Relaxed surfaces of Ba5Bi3 (P63/mcm)

Miller indices refer to the conventional cell with roughly a = 10.3 Å, c = 8.0 Å. A slab's termination, or an adsorbate's site, needn't be the most stable one. Unless it was free, the lattice is the bulk crystal's, which may come from another functional.

A (0001) slab with N added as an adsorbate (10 Ba, 6 Bi and 1 N atoms, net moment 0.5 μB), relaxed in RPBE with the first 9 atoms held:
17
Lattice="10.3817 0 0 -5.1908 8.9908 0 0 0 23.9781" pbc="T T F"
Ba 5.191 2.997 6.794
Bi 6.377 0.249 8.677
Bi 2.218 3.344 8.677
Bi 6.977 5.398 8.677
Ba -1.231 2.475 8.968
Ba 3.663 6.688 8.968
Ba -2.432 8.819 8.968
Ba 5.191 2.997 10.739
Ba 0 5.994 10.739
Ba 1.496 2.354 12.407
Ba 6.563 6.312 12.527
Ba 2.166 8.913 12.571
Bi -1.781 3.398 12.7
Bi 3.212 5.485 12.681
Bi -1.439 8.938 12.739
N 0.176 7.379 12.871
Ba 0.178 5.855 14.671

A (0001) slab (20 Ba and 12 Bi atoms, net moment 2.2 μB), relaxed in r2SCAN+rVV10:
32
Lattice="10.1947 0 0 -5.0974 8.8289 0 0 0 31.4844" pbc="T T F"
Ba 0 5.886 8.004
Bi -1.82 3.521 9.844
Bi 2.958 5.492 9.844
Bi -1.138 8.645 9.844
Ba 7.514 0.103 10.178
Ba 1.429 2.271 10.178
Ba 6.349 6.456 10.178
Ba 5.097 2.943 11.513
Ba 0 5.886 11.926
Bi 6.216 0.056 13.779
Ba -1.283 2.271 13.85
Bi 2.038 3.418 13.779
Bi 7.038 5.355 13.779
Ba 3.772 6.583 13.85
Ba -2.489 8.804 13.85
Ba 5.097 2.943 15.662
Ba 0 5.886 15.822
Ba 7.587 0.025 17.634
Ba 1.325 2.246 17.634
Ba 6.38 6.558 17.634
Bi -1.941 3.473 17.706
Bi 3.06 5.411 17.706
Bi -1.119 8.773 17.706
Ba 5.097 2.943 19.558
Ba 0 5.886 19.972
Ba -1.252 2.373 21.306
Ba 3.668 6.558 21.306
Ba -2.416 8.726 21.306
Bi 6.235 0.184 21.64
Bi 2.139 3.337 21.64
Bi 6.918 5.308 21.64
Ba 5.097 2.943 23.481

A (10-12) slab (30 Ba and 18 Bi atoms, net moment 5.8 μB), relaxed in r2SCAN+rVV10 with the first 16 atoms held:
48
Lattice="10.1947 0 0 0 19.3209 0 0 0 25.7681" pbc="T T F"
Bi 8.203 2.358 11.484
Bi 7.089 12.018 11.484
Ba 1.297 1.257 11.973
Ba 3.801 10.917 11.973
Ba 0 5.379 12.287
Ba 5.097 15.04 12.287
Bi 1.113 8.865 12.884
Ba 7.69 8.865 12.884
Bi 3.984 18.525 12.884
Ba 7.602 18.525 12.884
Ba 5.097 2.69 13.481
Ba 0 12.35 13.481
Ba 3.801 6.812 13.796
Ba 1.297 16.473 13.796
Bi 7.089 5.711 14.285
Bi 8.203 15.372 14.285
Bi 1.665 0.68 8.282
Bi 3.432 10.34 8.282
Ba 0.322 3.784 8.544
Ba 4.775 13.445 8.544
Ba 6.627 9.52 8.741
Ba 8.665 19.181 8.741
Bi 9.12 7.188 9.367
Bi 6.172 16.848 9.367
Ba 4.808 1.122 9.57
Ba 2.435 7.423 9.65
Ba 0.29 10.782 9.57
Ba 2.662 17.084 9.65
Ba 6.469 5.258 10.502
Ba 8.823 14.919 10.502
Bi 3.145 4.196 10.756
Bi 1.952 13.857 10.756
Bi 1.952 3.873 15.013
Bi 3.145 13.533 15.013
Ba 8.823 2.81 15.266
Ba 6.469 12.471 15.266
Ba 2.662 0.646 16.118
Ba 2.435 10.306 16.118
Ba 0.29 6.947 16.198
Ba 4.808 16.608 16.198
Bi 6.172 0.881 16.401
Bi 9.12 10.541 16.401
Ba 6.627 8.209 17.027
Ba 8.665 17.87 17.027
Ba 4.775 4.284 17.224
Ba 0.322 13.945 17.224
Bi 3.432 7.389 17.486
Bi 1.665 17.049 17.486

A (11-22) slab (40 Ba and 24 Bi atoms, net moment 8 μB), relaxed in r2SCAN+rVV10 with the first 32 atoms held:
64
Lattice="12.8621 0 0 0 17.6578 0 0 0 26.8743" pbc="T T F"
Bi 8.394 8.829 11.008
Ba 1.817 6.583 11.12
Ba 1.817 11.075 11.12
Bi 7.697 3.45 11.544
Bi 7.697 14.207 11.544
Ba 0.86 0 11.856
Ba 7.221 0 11.91
Ba 4.04 2.943 11.883
Ba 10.471 5.886 11.883
Ba 10.471 11.772 11.883
Ba 4.04 14.715 11.883
Bi 0.384 3.45 12.223
Bi 0.384 14.207 12.223
Ba 6.263 6.583 12.647
Ba 6.263 11.075 12.647
Bi 12.549 8.829 12.758
Bi 4.353 0 14.116
Ba 10.639 2.246 14.228
Ba 10.639 15.412 14.228
Bi 3.657 5.378 14.652
Bi 3.657 12.279 14.652
Ba 6.431 2.943 14.991
Ba 0 5.886 14.991
Ba 3.18 8.829 15.018
Ba 9.682 8.829 14.964
Ba 0 11.772 14.991
Ba 6.431 14.715 14.991
Bi 9.205 5.378 15.33
Bi 9.205 12.279 15.33
Ba 2.223 2.246 15.755
Ba 2.223 15.412 15.755
Bi 8.509 0 15.866
Bi 12.756 0 8.412
Ba 6.1 2.299 8.423
Ba 6.1 15.359 8.423
Ba 1.396 3.137 8.506
Bi 11.437 5.411 8.516
Bi 11.437 12.247 8.516
Ba 1.396 14.521 8.506
Ba 7.994 6.032 8.83
Ba 4.473 8.829 8.843
Ba 7.994 11.626 8.83
Ba 11.692 8.829 8.957
Bi 4.46 5.311 9.087
Bi 4.46 12.347 9.087
Bi 3.961 0 9.674
Ba 10.549 2.23 9.747
Ba 10.549 15.428 9.747
Ba 6.353 6.599 17.127
Ba 6.353 11.059 17.127
Bi 0.079 8.829 17.2
Bi 12.442 3.518 17.788
Bi 12.442 14.14 17.788
Ba 5.21 0 17.918
Ba 12.429 0 18.032
Ba 8.909 2.797 18.044
Ba 8.909 14.861 18.044
Bi 5.465 3.418 18.359
Ba 2.645 5.692 18.369
Ba 2.645 11.965 18.369
Bi 5.465 14.24 18.359
Ba 10.802 6.53 18.451
Bi 4.146 8.829 18.463
Ba 10.802 11.127 18.451

A (11-20) slab (30 Ba and 18 Bi atoms, net moment 5.9 μB), relaxed in r2SCAN+rVV10 with the first 20 atoms held:
48
Lattice="7.8422 0 0 0 17.6578 0 0 0 31.0921" pbc="T T F"
Ba 0 5.886 12.997
Ba 3.921 5.886 12.997
Ba 0 11.772 12.997
Ba 3.921 11.772 12.997
Bi 1.961 8.829 14.111
Ba 5.882 2.246 14.294
Ba 5.882 15.412 14.294
Bi 1.961 3.45 14.989
Bi 1.961 14.207 14.989
Ba 5.882 8.829 15.502
Ba 1.961 0 15.59
Bi 5.882 5.378 16.103
Bi 5.882 12.279 16.103
Ba 1.961 6.583 16.798
Ba 1.961 11.075 16.798
Bi 5.882 0 16.982
Ba 0 2.943 18.095
Ba 3.921 2.943 18.095
Ba 0 14.715 18.095
Ba 3.921 14.715 18.095
Ba 3.631 3.167 8.214
Ba 3.631 14.491 8.214
Bi 2.52 0 9.009
Ba 6.421 6.25 9.196
Ba 6.421 11.408 9.196
Bi 1.939 5.51 9.953
Bi 1.939 12.148 9.953
Ba 5.882 0 10.329
Ba 2.337 8.829 10.552
Bi 5.807 3.416 11.049
Bi 5.807 14.242 11.049
Ba 1.77 2.278 11.622
Bi 5.966 8.829 11.596
Ba 1.77 15.38 11.622
Bi 2.045 0 19.496
Ba 5.691 6.551 19.47
Ba 5.691 11.107 19.47
Bi 1.886 5.413 20.043
Bi 1.886 12.245 20.043
Ba 6.258 0 20.54
Ba 1.961 8.829 20.763
Bi 5.86 3.319 21.139
Bi 5.86 14.339 21.139
Ba 2.5 2.579 21.896
Ba 2.5 15.079 21.896
Bi 6.441 8.829 22.083
Ba 7.552 5.662 22.879
Ba 7.552 11.996 22.879

A (10-10) slab (20 Ba and 12 Bi atoms, net moment 3.9 μB), relaxed in r2SCAN+rVV10 with the first 12 atoms held:
32
Lattice="7.8422 0 0 0 10.1947 0 0 0 31.2121" pbc="T T F"
Ba 1.961 1.297 12.237
Ba 5.882 8.898 12.237
Ba 5.882 2.593 14.483
Bi 1.961 3.984 14.483
Bi 5.882 6.211 14.483
Ba 1.961 7.602 14.483
Ba 1.961 1.297 16.729
Ba 5.882 8.898 16.729
Ba 0 5.097 17.426
Ba 3.921 5.097 17.426
Bi 5.882 1.992 17.934
Bi 1.961 8.203 17.934
Ba 5.882 3.716 7.976
Ba 1.961 6.479 7.976
Ba 0 0 8.637
Ba 3.921 0 8.637
Bi 1.961 3.157 8.969
Bi 5.882 7.038 8.969
Bi 5.882 1.99 11.05
Bi 1.961 8.205 11.05
Ba 0 5.097 11.526
Ba 3.921 5.097 11.526
Bi 1.961 3.077 20.028
Bi 5.882 7.117 20.028
Ba 0 0 20.407
Ba 3.921 0 20.407
Ba 5.882 3.78 20.942
Ba 1.961 6.415 20.942
Bi 5.882 1.385 23.241
Bi 1.961 8.809 23.241
Ba 1.961 1.926 23.588
Ba 5.882 8.269 23.588

A (10-10) slab (20 Ba and 12 Bi atoms, net moment 3.9 μB), relaxed in r2SCAN+rVV10:
32
Lattice="7.8422 0 0 0 10.1947 0 0 0 31.5297" pbc="T T F"
Bi 5.882 2.233 7.961
Bi 1.961 7.962 7.961
Ba 1.961 1.117 8.728
Ba 0 5.097 8.688
Ba 3.921 5.097 8.688
Ba 5.882 9.078 8.728
Bi 1.961 3.859 11.307
Bi 5.882 6.335 11.307
Ba 5.882 2.554 11.386
Ba 1.961 7.641 11.386
Ba 1.961 1.258 13.584
Ba 5.882 8.937 13.584
Ba 0 5.097 14.271
Ba 3.921 5.097 14.271
Bi 5.882 1.997 14.848
Bi 1.961 8.198 14.848
Bi 1.961 3.101 16.681
Bi 5.882 7.094 16.681
Ba 0 0 17.259
Ba 3.921 0 17.259
Ba 5.882 3.839 17.945
Ba 1.961 6.356 17.945
Ba 1.961 2.543 20.144
Ba 5.882 7.651 20.144
Bi 5.882 1.238 20.223
Bi 1.961 8.957 20.223
Ba 0 0 22.842
Ba 3.921 0 22.842
Ba 5.882 3.98 22.801
Ba 1.961 6.214 22.801
Bi 1.961 2.864 23.568
Bi 5.882 7.33 23.568

A (0001) slab (30 Ba and 18 Bi atoms, net moment 4.3 μB), relaxed in r2SCAN+rVV10 with the first 18 atoms held:
48
Lattice="10.1947 0 0 -5.0974 8.8289 0 0 0 39.3266" pbc="T T F"
Ba 5.097 2.943 15.742
Ba 0 5.886 15.742
Bi 3.984 0 17.703
Ba 7.602 0 17.703
Ba 1.297 2.246 17.703
Bi -1.992 3.45 17.703
Bi 3.105 5.378 17.703
Ba -3.801 6.583 17.703
Ba 5.097 2.943 19.663
Ba 0 5.886 19.663
Ba 2.593 0 21.624
Bi 6.211 0 21.624
Ba -1.297 2.246 21.624
Bi 1.992 3.45 21.624
Bi -3.105 5.378 21.624
Ba 3.801 6.583 21.624
Ba 5.097 2.943 23.584
Ba 0 5.886 23.584
Ba 0 5.886 7.995
Bi -1.82 3.515 9.828
Bi 2.963 5.495 9.828
Bi -1.143 8.648 9.828
Ba 7.504 0.104 10.194
Ba 1.436 2.278 10.194
Ba 6.353 6.446 10.194
Ba 5.097 2.943 11.544
Ba 0 5.886 11.902
Bi 6.22 0.045 13.773
Bi 2.027 3.419 13.773
Bi 7.045 5.364 13.773
Ba -1.299 2.272 13.887
Ba 3.78 6.568 13.887
Ba -2.48 8.818 13.887
Ba 7.578 0.011 25.439
Ba 1.318 2.261 25.439
Ba 6.397 6.557 25.439
Bi -1.948 3.465 25.554
Bi 3.071 5.409 25.554
Bi -1.123 8.783 25.554
Ba 5.097 2.943 27.425
Ba 0 5.886 27.782
Ba -1.255 2.382 29.133
Ba 3.662 6.551 29.133
Ba -2.407 8.725 29.133
Bi 6.241 0.181 29.499
Bi 2.134 3.334 29.499
Bi 6.917 5.314 29.499
Ba 5.097 2.943 31.331

A (11-21) slab (30 Ba and 18 Bi atoms, net moment 5.5 μB), relaxed in r2SCAN+rVV10 with the first 22 atoms held:
48
Lattice="12.8621 0 0 0.7413 12.8407 0 0 0 28.603" pbc="T T F"
Ba 9.611 0.02 12.192
Ba 13.03 3.246 12.155
Ba 8.822 4.28 12.174
Ba 4.782 8.56 12.174
Ba 0.574 9.594 12.192
Ba 3.992 12.821 12.155
Ba 4.614 4.355 13.205
Bi 6.744 1.621 13.709
Bi 2.007 6.639 13.709
Bi 7.556 7.132 14.176
Ba 11.213 6.537 14.311
Ba 7.172 10.817 14.311
Bi 10.829 10.222 14.446
Bi 10.899 2.892 14.913
Bi 3.516 10.715 14.913
Ba 0.168 0.158 15.417
Ba 8.822 0.233 16.448
Ba 8.032 4.494 16.429
Ba 4.949 7.76 16.429
Ba 0.741 8.794 16.448
Ba 4.614 1.267 16.466
Ba 1.531 4.533 16.466
Ba 12.849 3.223 8.093
Ba 3.958 12.641 8.093
Ba 9.024 5.322 8.231
Ba 5.834 8.702 8.231
Ba 12.429 11.732 8.646
Bi 9.933 2.041 9.324
Bi 2.61 9.799 9.324
Bi 2.887 2.725 9.911
Ba 6.417 1.885 10.039
Ba 2.252 6.298 10.039
Bi 6.175 5.829 10.108
Bi 11.603 6.155 10.487
Bi 6.814 11.229 10.487
Ba 9.157 8.644 11.22
Ba 9.375 8.849 17.328
Bi 11.32 6.066 17.818
Bi 6.708 10.951 17.818
Bi 1.87 1.765 18.514
Bi 11.955 11.285 18.741
Ba 11.284 2.633 18.763
Ba 3.279 11.113 18.763
Bi 7.478 2.417 19.07
Bi 2.844 7.327 19.07
Ba 4.327 4.085 19.626
Ba 12.659 8.06 20.261
Ba 8.777 12.173 20.261

A (11-21) slab (30 Ba and 18 Bi atoms, net moment 3.9 μB), relaxed in r2SCAN+rVV10 with the first 22 atoms held:
48
Lattice="12.8621 0 0 0.7413 12.8407 0 0 0 28.603" pbc="T T F"
Ba 9.611 0.02 12.192
Ba 13.03 3.246 12.155
Ba 8.822 4.28 12.174
Ba 4.782 8.56 12.174
Ba 0.574 9.594 12.192
Ba 3.992 12.821 12.155
Ba 4.614 4.355 13.205
Bi 6.744 1.621 13.709
Bi 2.007 6.639 13.709
Bi 7.556 7.132 14.176
Ba 11.213 6.537 14.311
Ba 7.172 10.817 14.311
Bi 10.829 10.222 14.446
Bi 10.899 2.892 14.913
Bi 3.516 10.715 14.913
Ba 0.168 0.158 15.417
Ba 8.822 0.233 16.448
Ba 8.032 4.494 16.429
Ba 4.949 7.76 16.429
Ba 0.741 8.794 16.448
Ba 4.614 1.267 16.466
Ba 1.531 4.533 16.466
Ba 12.824 3.251 8.094
Ba 3.985 12.615 8.094
Ba 9.011 5.331 8.234
Ba 5.841 8.688 8.234
Ba 12.527 11.825 8.74
Bi 9.921 2.066 9.34
Bi 2.634 9.785 9.34
Bi 2.872 2.711 9.893
Ba 6.412 1.894 10.051
Bi 6.167 5.821 10.117
Ba 2.26 6.292 10.051
Bi 11.607 6.162 10.484
Bi 6.82 11.233 10.484
Ba 9.177 8.662 11.217
Ba 9.374 8.849 17.326
Bi 11.32 6.068 17.819
Bi 6.71 10.952 17.819
Bi 1.87 1.765 18.517
Bi 11.952 11.282 18.744
Ba 11.284 2.636 18.76
Ba 3.282 11.113 18.76
Bi 7.478 2.418 19.071
Bi 2.845 7.327 19.071
Ba 4.325 4.082 19.633
Ba 12.661 8.056 20.263
Ba 8.772 12.175 20.263

A (21-31) slab (40 Ba and 24 Bi atoms, net moment 7.5 μB), relaxed in r2SCAN+rVV10 with the first 32 atoms held:
64
Lattice="12.8621 0 0 5.5228 17.8727 0 0 0 29.564" pbc="T T F"
Bi 11.641 15.931 12.144
Ba 8.822 4.156 12.223
Ba 13.03 3.148 12.452
Ba 7.172 11.014 12.735
Bi 10.829 10.469 13.009
Bi 14.869 6.814 13.15
Ba 4.614 4.475 13.207
Ba 8.774 17.849 13.233
Ba 9.611 0.024 13.26
Bi 3.516 11.059 13.344
Ba 13.771 13.397 13.287
Bi 7.556 7.404 13.485
Ba 11.213 6.858 13.759
Ba 5.355 14.725 14.041
Bi 6.744 1.941 14.35
Ba 9.563 13.717 14.27
Bi 10.899 3.463 15.214
Ba 13.603 9.561 15.294
Ba 4.949 8.552 15.523
Ba 11.954 16.419 15.806
Bi 15.61 15.873 16.079
Bi 6.789 12.218 16.22
Ba 8.032 5.381 16.304
Ba 14.393 5.428 16.331
Ba 9.395 9.88 16.277
Ba 13.03 0.929 16.357
Bi 8.297 16.463 16.414
Bi 12.337 12.809 16.556
Ba 15.994 12.263 16.829
Ba 4.614 2.257 17.112
Ba 8.822 1.248 17.341
Bi 11.526 7.346 17.42
Ba 8.863 4.165 8.083
Ba 12.495 2.835 8.262
Bi 6.947 10.474 9.3
Ba 9.526 16.276 9.451
Ba 2.577 5.28 9.685
Bi 9.922 1.482 10.042
Bi 6.142 5.01 9.956
Ba 9.878 12.259 10.022
Bi 2.523 1.636 10.077
Bi 11.685 5.73 10.057
Ba 4.425 12.564 10.164
Ba 8.871 7.873 10.274
Ba 18.115 17.076 10.411
Ba 6.353 1.408 10.754
Ba 13.442 9.1 10.928
Ba 4.858 8.245 11.119
Bi 7.403 14.448 11.309
Bi 3.06 8.581 18.234
Ba 9.715 14.138 18.574
Ba 5.313 15.103 18.57
Bi 1.904 3.325 18.975
Ba 11.286 4.155 19.022
Ba 14.21 15.309 19.307
Bi 11.413 17.359 19.3
Bi 7.496 3.996 19.362
Ba 13.313 10.375 19.409
Ba 5.721 10.651 19.468
Ba 4.41 5.644 19.596
Bi 11.304 0.381 19.713
Ba 2.343 0.177 20
Bi 16.076 12.65 20.266
Ba 8.165 1.309 21.238

A (10-11) slab (20 Ba and 12 Bi atoms, net moment 3.9 μB), relaxed in r2SCAN+rVV10 with the first 14 atoms held:
32
Lattice="10.1947 0 0 5.0974 11.8089 0 0 0 27.4753" pbc="T T F"
Bi 7.089 5.323 11.632
Ba 5.097 2.2 11.783
Bi 9.082 10.507 12.272
Ba 12.699 10.507 12.272
Ba 10.195 7.005 12.76
Bi 1.992 3.882 12.912
Ba 8.898 2.981 13.712
Ba 6.394 8.828 13.763
Bi 13.3 7.927 14.563
Ba 5.097 4.804 14.715
Ba 2.593 1.302 15.203
Bi 6.211 1.302 15.203
Ba 10.195 9.609 15.692
Bi 8.203 6.486 15.844
Ba 6.441 3.796 8.328
Bi 3.437 2.287 8.68
Ba 10.712 11.195 8.812
Bi 11.195 7.748 9.42
Ba 10.725 4.18 9.551
Ba 7.79 8.117 9.682
Bi 8.218 1.407 10.071
Ba 1.309 0.503 10.878
Ba 3.777 6.432 10.995
Ba 11.515 5.377 16.48
Ba 13.983 11.306 16.597
Bi 7.074 10.402 17.405
Ba 7.502 3.692 17.794
Ba 4.567 7.629 17.925
Bi 4.097 4.061 18.055
Ba 4.581 0.614 18.664
Bi 11.855 9.522 18.796
Ba 8.851 8.013 19.147

A (11-21) slab (30 Ba and 18 Bi atoms, net moment 5.1 μB), relaxed in r2SCAN+rVV10 with the first 22 atoms held:
48
Lattice="12.8621 0 0 0.7413 12.8407 0 0 0 28.6216" pbc="T T F"
Ba 8.822 0.233 12.174
Ba 4.614 1.267 12.192
Ba 1.531 4.533 12.192
Ba 8.032 4.494 12.155
Ba 4.949 7.76 12.155
Ba 0.741 8.794 12.174
Ba 9.395 8.869 13.205
Bi 11.526 6.135 13.709
Bi 6.789 11.153 13.709
Bi 12.337 11.646 14.176
Ba 11.213 2.49 14.311
Ba 3.132 11.05 14.311
Bi 2.007 1.895 14.446
Bi 7.556 2.387 14.913
Bi 2.819 7.406 14.913
Ba 4.949 4.672 15.417
Ba 4.782 0.466 16.448
Ba 0.741 4.747 16.448
Ba 12.814 9.007 16.429
Ba 9.731 12.273 16.429
Ba 9.395 5.78 16.466
Ba 6.312 9.047 16.466
Ba 8.742 3.997 8.124
Ba 9.916 0.292 8.188
Ba 1.452 9.778 8.31
Ba 4.769 4.783 9.003
Bi 6.743 1.569 9.41
Bi 1.974 6.679 9.566
Bi 7.551 6.959 9.736
Ba 6.975 10.646 9.861
Ba 11.225 6.549 10.016
Bi 11.061 10.302 10.078
Bi 10.97 2.909 10.589
Bi 3.567 10.901 10.793
Ba 0.19 0.209 11.272
Ba 0.551 0.491 17.35
Bi 10.777 2.639 17.828
Bi 3.374 10.632 18.032
Bi 3.283 3.239 18.544
Ba 3.119 6.992 18.606
Ba 7.37 2.895 18.76
Bi 6.794 6.581 18.886
Bi 12.37 6.862 19.055
Bi 7.601 11.971 19.212
Ba 9.575 8.757 19.618
Ba 12.892 3.763 20.312
Ba 3.688 0.408 20.434
Ba 5.602 9.544 20.498

A (11-21) slab (30 Ba and 18 Bi atoms, net moment 2.9 μB), relaxed in r2SCAN+rVV10 with the first 22 atoms held:
48
Lattice="12.8621 0 0 0.7413 12.8407 0 0 0 28.6216" pbc="T T F"
Ba 8.822 0.233 12.174
Ba 4.614 1.267 12.192
Ba 1.531 4.533 12.192
Ba 8.032 4.494 12.155
Ba 4.949 7.76 12.155
Ba 0.741 8.794 12.174
Ba 9.395 8.869 13.205
Bi 11.526 6.135 13.709
Bi 6.789 11.153 13.709
Bi 12.337 11.646 14.176
Ba 11.213 2.49 14.311
Ba 3.132 11.05 14.311
Bi 2.007 1.895 14.446
Bi 7.556 2.387 14.913
Bi 2.819 7.406 14.913
Ba 4.949 4.672 15.417
Ba 4.782 0.466 16.448
Ba 0.741 4.747 16.448
Ba 12.814 9.007 16.429
Ba 9.731 12.273 16.429
Ba 9.395 5.78 16.466
Ba 6.312 9.047 16.466
Ba 8.674 4.02 8.123
Ba 9.825 0.352 8.234
Ba 1.479 9.725 8.34
Ba 4.664 4.642 9.11
Bi 6.735 1.517 9.389
Bi 1.937 6.681 9.564
Bi 7.53 6.95 9.728
Ba 6.965 10.625 9.865
Ba 11.212 6.545 10.013
Bi 11.111 10.337 10.016
Bi 10.962 2.911 10.553
Bi 3.563 10.902 10.788
Ba 0.269 0.292 11.33
Ba 0.473 0.408 17.292
Bi 10.782 2.638 17.833
Bi 3.383 10.63 18.068
Bi 3.233 3.203 18.605
Ba 3.133 6.995 18.608
Ba 7.379 2.915 18.756
Bi 6.814 6.59 18.893
Bi 12.408 6.86 19.058
Bi 7.61 12.023 19.232
Ba 9.68 8.899 19.511
Ba 12.865 3.816 20.281
Ba 3.778 0.348 20.387
Ba 5.67 9.52 20.499

A (22-41) slab (50 Ba and 30 Bi atoms, net moment 9.5 μB), relaxed in r2SCAN+rVV10 with the first 30 atoms held:
80
Lattice="17.6578 0 0 8.8289 16.4919 0 0 0 27.9194" pbc="T T F"
Bi 8.829 8.979 11.989
Ba 6.583 0.69 12.121
Ba 11.075 0.69 12.121
Ba 8.829 4.82 12.1
Bi 5.378 4.634 12.671
Bi 12.279 4.634 12.671
Ba 11.772 14.916 12.748
Ba 23.544 14.916 12.748
Bi 14.207 8.707 12.824
Bi 21.108 8.707 12.824
Ba 17.658 8.521 13.396
Ba 15.412 12.651 13.375
Ba 19.903 12.651 13.375
Bi 17.658 4.362 13.507
Ba 2.943 2.154 13.96
Ba 14.715 2.154 13.96
Bi 8.829 16.437 14.412
Ba 6.583 8.148 14.545
Ba 11.075 8.148 14.545
Ba 8.829 12.278 14.523
Bi 12.279 12.092 15.095
Bi 23.036 12.092 15.095
Ba 14.715 5.883 15.172
Ba 20.601 5.883 15.172
Bi 14.207 16.165 15.248
Bi 21.108 16.165 15.248
Ba 6.583 3.617 15.799
Ba 11.075 3.617 15.799
Ba 17.658 15.98 15.82
Bi 17.658 11.82 15.931
Ba 8.811 9.231 8.129
Bi 5.477 10.057 8.244
Bi 12.044 10.378 8.226
Ba 21.068 16.284 8.216
Ba 23.975 13.335 8.311
Ba 11.56 13.844 8.458
Bi 8.761 5.743 8.749
Ba 6.344 3.157 8.933
Ba 11.54 3.682 9.097
Bi 9.083 1.149 9.369
Ba 15.095 10.244 9.659
Ba 20.114 10.151 9.694
Ba 17.546 14.196 9.753
Ba 11.674 7.477 10.292
Bi 21.073 13.636 10.316
Bi 3.381 1.411 10.4
Bi 14.255 1.468 10.377
Ba 6.051 7.343 10.397
Bi 14.247 13.701 10.438
Ba 17.653 0.794 10.859
Ba 15.291 5.138 10.944
Bi 8.821 13.574 10.866
Ba 19.991 4.946 10.964
Ba 6.076 11.118 11.599
Ba 11.542 11.182 11.588
Ba 14.945 9.617 16.331
Ba 20.411 9.681 16.321
Ba 11.195 15.661 16.976
Ba 24.153 15.853 16.955
Ba 17.663 3.514 17.06
Bi 17.665 7.226 17.054
Bi 3.403 2.839 17.542
Bi 14.276 2.896 17.519
Bi 12.24 7.098 17.482
Ba 20.435 13.456 17.522
Bi 5.414 7.163 17.604
Ba 14.813 13.322 17.628
Ba 8.941 6.603 18.166
Ba 6.373 10.649 18.225
Ba 11.391 10.555 18.26
Bi 8.575 3.158 18.55
Ba 6.118 0.626 18.822
Ba 11.313 1.15 18.986
Bi 17.726 15.056 19.171
Ba 14.926 6.955 19.461
Ba 20.169 7.464 19.609
Ba 5.419 4.515 19.703
Bi 14.443 10.421 19.694
Bi 21.009 10.742 19.676
Ba 17.675 11.568 19.791

A (30-31) slab (40 Ba and 24 Bi atoms, net moment 7.4 μB), relaxed in r2SCAN+rVV10 with the first 28 atoms held:
64
Lattice="10.1947 0 0 5.0974 25.1287 0 0 0 29.5046" pbc="T T F"
Bi 1.992 3.048 12.211
Ba 7.69 19.622 12.686
Bi 11.308 19.622 12.686
Bi 7.089 11.067 13.161
Ba 8.898 2.625 13.339
Ba 5.097 4.705 13.375
Ba 10.195 13.081 13.375
Ba 6.394 15.162 13.411
Bi 8.203 6.719 13.588
Bi 9.082 23.293 14.063
Ba 12.699 23.293 14.063
Bi 3.105 14.739 14.539
Ba 1.297 6.296 14.716
Ba 5.097 8.376 14.752
Ba 10.195 16.752 14.752
Ba 13.996 18.833 14.788
Bi 12.187 10.39 14.966
Ba 2.593 1.836 15.441
Bi 6.211 1.836 15.441
Bi 7.089 18.41 15.916
Ba 8.898 9.967 16.094
Ba 5.097 12.047 16.13
Ba 10.195 20.424 16.13
Ba 6.394 22.504 16.166
Bi 8.203 14.061 16.344
Bi 3.984 5.507 16.819
Ba 7.602 5.507 16.819
Bi 13.3 22.081 17.294
Ba 6.412 1.052 8.331
Ba 1.965 9.615 8.55
Bi 8.922 8.968 8.819
Bi 8.526 24.783 9.197
Ba 0.569 1.609 9.312
Ba 3.612 4.576 9.499
Ba 8.297 12.449 9.768
Bi 11.666 12.611 10.095
Bi 6.861 3.849 10.342
Ba 9.815 5.774 10.27
Ba 10.7 22.333 10.631
Ba 6.393 8.009 10.815
Bi 13.303 24.709 10.877
Ba 12.106 16.101 11.056
Bi 2.974 7.525 11.409
Bi 8.804 15.995 11.365
Ba 6.392 24.065 11.994
Ba 5.018 1.011 12.075
Ba 10.172 9.376 12.121
Ba 3.801 11.606 12.269
Ba 11.512 13.642 17.355
Ba 10.278 24.118 17.421
Ba 8.912 1.076 17.504
Ba 5.04 15.754 17.492
Bi 6.212 9.116 17.899
Bi 12.159 17.637 17.857
Ba 2.951 8.523 18.195
Bi 1.99 0.367 18.624
Ba 8.803 17.08 18.682
Ba 4.574 2.79 18.852
Ba 5.344 19.553 18.938
Bi 8.398 21.205 19.207
Ba 11.653 20.448 19.978
Ba 14.673 23.541 20.233
Bi 6.746 0.366 20.296
Ba 8.885 24.048 21.167

A (21-31) slab (40 Ba and 24 Bi atoms, net moment 7.4 μB), relaxed in r2SCAN+rVV10 with the first 22 atoms held:
64
Lattice="12.8621 0 0 5.5228 17.8727 0 0 0 28.2765" pbc="T T F"
Ba 5.355 14.725 11.862
Ba 9.563 13.717 12.091
Bi 6.744 1.941 12.171
Bi 10.899 3.463 13.035
Ba 13.603 9.561 13.115
Ba 4.949 8.552 13.344
Ba 11.954 16.419 13.626
Bi 15.61 15.873 13.9
Bi 6.789 12.218 14.041
Ba 8.032 5.381 14.125
Ba 9.395 9.88 14.098
Ba 13.03 0.929 14.178
Ba 14.393 5.428 14.152
Bi 8.297 16.463 14.235
Bi 12.337 12.809 14.376
Ba 15.994 12.263 14.65
Ba 4.614 2.257 14.933
Ba 8.822 1.248 15.162
Bi 11.526 7.346 15.241
Bi 2.819 8.868 16.106
Ba 5.523 14.965 16.185
Ba 9.731 13.957 16.414
Ba 6.01 17.647 7.867
Bi 10.318 1.683 8.156
Ba 10.459 13.477 8.171
Ba 6.563 0.953 8.411
Bi 3.138 2.13 8.463
Ba 13.722 9.532 8.947
Ba 4.433 7.971 9.224
Bi 7.468 14.523 9.205
Ba 13.036 3.357 9.996
Ba 8.767 4.056 10.148
Bi 11.957 15.854 10.091
Ba 7.103 11.027 10.452
Bi 10.939 10.735 10.574
Bi 14.517 6.744 10.892
Ba 8.914 17.627 10.933
Ba 4.335 4.207 11.039
Bi 3.507 10.965 11.012
Ba 9.674 0.135 11.134
Bi 7.342 7.288 11.068
Ba 13.867 13.371 11.286
Ba 10.979 7.019 11.611
Ba 11.446 3.79 16.666
Ba 14.081 15.311 16.991
Ba 12.751 10.674 17.143
Bi 2.221 3.521 17.208
Ba 5.228 6.602 17.237
Ba 6.172 11.054 17.344
Bi 11.579 17.717 17.264
Bi 7.908 4.065 17.385
Bi 11.486 0.074 17.703
Ba 7.983 17.655 17.824
Ba 13.658 6.753 18.128
Bi 15.991 12.828 18.186
Ba 9.389 7.452 18.281
Ba 5.13 2.838 19.053
Bi 7.618 14.158 19.071
Ba 8.703 1.277 19.33
Bi 6.425 8.679 19.813
Ba 15.862 9.856 19.866
Bi 12.107 9.126 20.12
Ba 17.489 15.204 20.106
Ba 9.076 11.035 20.41
